Relaxed structures: Cmcm ZrSi(010) on Pm-3m Ti3AlC(100)

5 cells of ZrSi(010) on 4 of Ti3AlC(100), with [201] along [010]; the film is strained by −0.7% and −1.1% in the plane and +0.5% along its normal. The learned potential PET-MAD placed the film on the substrate, for up to three pairs of terminations. DFT then relaxed up to 6 Å on each side of the interface, with the rest of the substrate held and the rest of the film rigid, and the same atoms of each slab alone.

The interface (12 Al, 12 C, 30 Si, 36 Ti and 30 Zr atoms), relaxed in r2SCAN+rVV10:
120
Lattice="8.326 0 0 0 8.326 0 0 0 40.32" pbc="T T F"
Ti 2.081 2.083 7.403
Ti 6.244 2.083 7.403
Ti 2.081 6.246 7.403
Ti 6.244 6.246 7.403
Al 0.003 0.002 7.486
Al 4.166 0.002 7.486
Al 0.003 4.165 7.486
Al 4.166 4.165 7.486
Ti 0 2.081 9.426
C 2.082 2.081 9.417
Ti 4.163 2.081 9.426
C 6.245 2.081 9.417
Ti 2.085 4.162 9.428
Ti 6.248 4.162 9.428
Ti 0 6.244 9.426
C 2.082 6.244 9.417
Ti 4.163 6.244 9.426
C 6.245 6.244 9.417
Ti 2.085 8.325 9.428
Ti 6.248 8.325 9.428
Al 0.001 0.003 11.5
Al 4.164 0.003 11.5
Ti 2.085 2.082 11.493
Ti 6.247 2.082 11.493
Al 0.001 4.166 11.5
Al 4.164 4.166 11.5
Ti 2.085 6.245 11.493
Ti 6.247 6.245 11.493
Ti 1.974 0.007 13.559
Ti 6.36 -0.001 13.584
Ti 4.163 1.971 13.584
C 2.083 2.083 13.627
C 6.246 2.083 13.594
Ti 0.003 2.195 13.585
Ti 2.193 4.16 13.561
Ti 6.135 4.167 13.587
Ti 8.322 6.138 13.563
C 2.083 6.247 13.556
C 6.246 6.246 13.629
Ti 4.17 6.354 13.56
Al 0.01 4.185 15.54
Al 4.147 4.178 15.54
Al 0.022 8.322 15.543
Al 4.154 8.303 15.537
Ti 2.082 6.247 15.617
Ti 6.245 2.076 15.708
Ti 2.09 2.081 15.775
Ti 6.249 6.25 15.783
C 2.082 6.245 17.629
Ti 6.871 0.053 17.804
Ti 4.215 1.458 17.793
C 6.249 2.079 17.805
Ti 8.285 2.692 17.79
Ti 5.628 4.105 17.794
Ti 2.574 4.195 17.783
Ti 0.034 5.751 17.794
Ti 4.133 6.734 17.791
Ti 1.595 8.296 17.788
C 2.093 2.082 18.095
C 6.247 6.242 18.148
Si 2.081 6.242 19.542
Si 0.392 1.162 19.732
Si 3.763 2.992 19.725
Si 7.149 4.565 19.732
Si 5.335 7.917 19.733
Zr 6.242 2.079 20.245
Zr 2.913 0.443 20.392
Zr 1.246 3.715 20.391
Zr 4.608 5.41 20.401
Zr 7.876 7.071 20.403
Zr 0.418 1.246 22.497
Zr 3.739 2.91 22.494
Zr 7.082 4.584 22.497
Zr 2.079 6.242 22.476
Zr 5.401 7.899 22.498
Si 6.242 2.078 23.097
Si 2.907 0.409 23.154
Si 1.251 3.747 23.153
Si 4.572 5.405 23.15
Si 7.912 7.077 23.151
Si 7.074 0.413 24.698
Si 2.078 2.078 24.698
Si 5.409 3.743 24.698
Si 0.413 5.408 24.698
Si 3.744 7.074 24.698
Zr 4.577 1.246 25.382
Zr 7.907 2.911 25.382
Zr 2.912 4.576 25.382
Zr 6.242 6.242 25.382
Zr 1.246 7.907 25.382
Zr 7.073 0.413 27.457
Zr 2.078 2.079 27.457
Zr 5.408 3.744 27.457
Zr 0.412 5.409 27.457
Zr 3.743 7.074 27.457
Si 4.576 1.245 28.141
Si 7.906 2.91 28.141
Si 2.911 4.575 28.141
Si 6.241 6.241 28.141
Si 1.246 7.906 28.141
Si 0.413 1.246 29.7
Si 3.744 2.911 29.7
Si 7.074 4.576 29.7
Si 2.079 6.241 29.7
Si 5.409 7.906 29.7
Zr 2.913 0.411 30.316
Zr 6.243 2.076 30.316
Zr 1.248 3.742 30.316
Zr 4.578 5.407 30.316
Zr 7.909 7.072 30.316
Zr 0.413 1.24 32.491
Zr 3.743 2.906 32.491
Zr 7.074 4.571 32.491
Zr 2.078 6.236 32.491
Zr 5.409 7.901 32.491
Si 2.91 0.408 33.023
Si 6.241 2.073 33.023
Si 1.245 3.738 33.023
Si 4.575 5.403 33.023
Si 7.906 7.069 33.023

The strained slab of Cmcm ZrSi(010) alone (30 Si and 30 Zr atoms), relaxed in r2SCAN+rVV10:
60
Lattice="8.326 0 0 0 8.326 0 0 0 26.88" pbc="T T F"
Si 0.41 1.246 6.811
Si 3.741 2.911 6.811
Si 7.071 4.576 6.811
Si 2.075 6.241 6.811
Si 5.406 7.906 6.811
Zr 2.908 0.413 7.338
Zr 6.239 2.079 7.338
Zr 1.243 3.744 7.338
Zr 4.574 5.409 7.338
Zr 7.904 7.074 7.338
Zr 0.411 1.247 9.534
Zr 3.742 2.912 9.534
Zr 7.072 4.577 9.534
Zr 2.076 6.242 9.534
Zr 5.407 7.908 9.534
Si 2.909 0.414 10.139
Si 6.239 2.08 10.139
Si 1.244 3.745 10.139
Si 4.574 5.41 10.139
Si 7.905 7.075 10.139
Si 7.071 0.415 11.719
Si 2.076 2.08 11.719
Si 5.406 3.745 11.719
Si 0.411 5.41 11.719
Si 3.741 7.076 11.719
Zr 4.574 1.248 12.403
Zr 7.905 2.913 12.403
Zr 2.909 4.578 12.403
Zr 6.239 6.244 12.403
Zr 1.244 7.909 12.403
Zr 7.071 0.416 14.478
Zr 2.075 2.081 14.478
Zr 5.406 3.746 14.478
Zr 0.41 5.411 14.478
Zr 3.74 7.076 14.478
Si 4.573 1.247 15.162
Si 7.904 2.912 15.162
Si 2.908 4.577 15.162
Si 6.239 6.243 15.162
Si 1.243 7.908 15.162
Si 0.411 1.248 16.721
Si 3.741 2.913 16.721
Si 7.072 4.578 16.721
Si 2.076 6.243 16.721
Si 5.407 7.908 16.721
Zr 2.91 0.413 17.337
Zr 6.241 2.079 17.337
Zr 1.245 3.744 17.337
Zr 4.576 5.409 17.337
Zr 7.906 7.074 17.337
Zr 0.41 1.242 19.513
Zr 3.741 2.908 19.513
Zr 7.071 4.573 19.513
Zr 2.076 6.238 19.513
Zr 5.406 7.903 19.513
Si 2.908 0.41 20.044
Si 6.238 2.075 20.044
Si 1.242 3.74 20.044
Si 4.573 5.405 20.044
Si 7.903 7.071 20.044

The interface (12 Al, 12 C, 30 Si, 36 Ti and 30 Zr atoms), relaxed in r2SCAN+rVV10:
120
Lattice="8.326 0 0 0 8.326 0 0 0 40.32" pbc="T T F"
C 2.081 2.08 7.26
C 6.244 2.08 7.26
C 2.081 6.243 7.26
C 6.244 6.243 7.26
Ti 0 2.081 7.548
Ti 4.162 2.081 7.548
Ti 2.08 4.161 7.547
Ti 6.243 4.161 7.547
Ti 0 6.244 7.548
Ti 4.162 6.244 7.548
Ti 2.08 8.324 7.547
Ti 6.243 8.324 7.547
Al 4.162 0.001 9.447
Al 8.325 0.001 9.447
Al 4.162 4.164 9.447
Al 8.325 4.164 9.447
Ti 2.08 2.081 9.477
Ti 6.243 2.081 9.477
Ti 2.08 6.244 9.477
Ti 6.243 6.244 9.477
C 2.078 2.08 11.532
Ti 4.159 2.078 11.543
C 6.241 2.08 11.532
Ti 8.322 2.078 11.543
Ti 2.083 4.162 11.544
Ti 6.246 4.162 11.544
C 2.078 6.243 11.532
Ti 4.159 6.241 11.543
C 6.241 6.243 11.532
Ti 8.322 6.241 11.543
Ti 2.083 8.325 11.544
Ti 6.246 8.325 11.544
Al 4.155 0.006 13.614
Ti 2.065 2.086 13.623
Ti 6.259 2.074 13.623
Al 4.168 4.154 13.614
Al 8.314 4.162 13.618
Ti 2.085 6.239 13.621
Ti 6.239 6.247 13.621
Al 0.009 8.323 13.618
Ti 2.093 4.166 15.648
Ti 6.251 8.322 15.647
C 2.082 2.085 15.723
Ti 4.16 2.072 15.717
C 6.237 2.076 15.723
Ti 8.323 2.09 15.74
Ti 6.222 4.167 15.699
C 2.072 6.246 15.722
C 6.247 6.241 15.722
Ti 8.323 6.233 15.703
Ti 4.16 6.253 15.693
Ti 2.083 8.321 15.698
Al 8.068 4.167 17.702
Al 0.242 8.322 17.696
Al 3.892 0.019 17.807
Ti 6.206 1.694 17.825
Ti 2.112 2.468 17.824
Al 4.418 4.146 17.806
Ti 2.155 5.86 17.824
Ti 6.161 6.634 17.824
Si 4.157 6.251 19.626
Si 0.909 4.606 19.826
Si 7.402 7.899 19.823
Si 2.539 1.295 19.975
Si 5.771 2.884 19.97
Zr 8.318 2.089 20.369
Zr 6.64 5.355 20.484
Zr 1.672 7.149 20.481
Zr 4.981 0.384 20.556
Zr 3.33 3.793 20.557
Zr 2.49 1.257 22.648
Zr 5.821 2.922 22.646
Zr 0.833 4.592 22.597
Zr 4.156 6.252 22.569
Zr 7.478 7.912 22.596
Si 8.318 2.089 23.224
Si 1.658 7.081 23.25
Si 4.986 0.419 23.281
Si 3.325 3.76 23.281
Si 6.653 5.423 23.251
Si 0.825 0.424 24.821
Si 4.155 2.089 24.821
Si 7.486 3.754 24.821
Si 2.49 5.42 24.821
Si 5.82 7.085 24.821
Zr 6.654 1.257 25.505
Zr 1.658 2.922 25.505
Zr 4.988 4.587 25.505
Zr 8.319 6.253 25.505
Zr 3.323 7.918 25.505
Zr 0.824 0.425 27.58
Zr 4.154 2.09 27.58
Zr 7.485 3.755 27.58
Zr 2.489 5.42 27.58
Zr 5.82 7.085 27.58
Si 6.653 1.256 28.264
Si 1.657 2.921 28.264
Si 4.987 4.587 28.264
Si 8.318 6.252 28.264
Si 3.322 7.917 28.264
Si 2.49 1.257 29.823
Si 5.821 2.922 29.823
Si 0.825 4.587 29.823
Si 4.155 6.252 29.823
Si 7.486 7.917 29.823
Zr 4.99 0.422 30.439
Zr 8.32 2.088 30.439
Zr 3.325 3.753 30.439
Zr 6.655 5.418 30.439
Zr 1.659 7.083 30.439
Zr 2.49 1.252 32.615
Zr 5.82 2.917 32.615
Zr 0.825 4.582 32.615
Zr 4.155 6.247 32.615
Zr 7.485 7.912 32.615
Si 4.987 0.419 33.147
Si 8.317 2.084 33.147
Si 3.322 3.749 33.147
Si 6.652 5.415 33.147
Si 1.657 7.08 33.147
